Relaxed surfaces of Ti13N7Sn8 (R3m)

Miller indices refer to the conventional cell with roughly a = 3.1 Å, c = 148.3 Å. A slab's termination, or an adsorbate's site, needn't be the most stable one. Unless it was free, the lattice is the bulk crystal's, which may come from another functional.

A (0001) slab (7 N, 8 Sn and 13 Ti atoms), relaxed in r2SCAN with the first 23 atoms held:
28
Lattice="3.1492 0 0 -1.5746 2.7273 0 0 0 60.5455" pbc="T T F"
Ti 0 1.818 12.781
N 1.575 0.909 13.835
Ti 0 0 14.908
Sn 0 1.818 17.209
Ti 0 0 19.517
N 1.575 0.909 20.569
Ti 0 1.818 21.621
Sn 0 0 23.925
Ti 0 1.818 26.231
N 1.575 0.909 27.282
Ti 0 0 28.334
Sn 0 1.818 30.639
Ti 0 0 32.944
N 1.575 0.909 33.995
Ti 0 1.818 35.047
Sn 0 0 37.354
Ti 0 1.818 39.66
N 1.575 0.909 40.711
Ti 0 0 41.762
Sn 0 1.818 44.069
Ti 0 0 46.375
N 1.575 0.909 47.388
Ti 0 1.818 48.593
Sn 0 0 7.499
Sn 0 0 10.469
N 0 0 49.83
Ti 1.575 0.909 50.822
Sn 0 1.818 53.318

A (0001) slab (7 N, 8 Sn and 13 Ti atoms), relaxed in r2SCAN with the first 23 atoms held:
28
Lattice="3.1492 0 0 -1.5746 2.7273 0 0 0 60.5477" pbc="T T F"
Ti 0 0 11.834
Sn 0 1.818 14.135
Ti 0 0 16.443
N 1.575 0.909 17.495
Ti 0 1.818 18.547
Sn 0 0 20.851
Ti 0 1.818 23.157
N 1.575 0.909 24.208
Ti 0 0 25.26
Sn 0 1.818 27.565
Ti 0 0 29.87
N 1.575 0.909 30.921
Ti 0 1.818 31.973
Sn 0 0 34.28
Ti 0 1.818 36.586
N 1.575 0.909 37.637
Ti 0 0 38.688
Sn 0 1.818 40.995
Ti 0 0 43.301
N 1.575 0.909 44.314
Ti 0 1.818 45.519
N 0 0 46.754
Ti 1.575 0.909 47.758
Sn 0 0 7.226
Ti 0 1.818 9.711
N 1.575 0.909 10.757
Sn 0 1.818 50.065
Sn 0 1.818 53.009
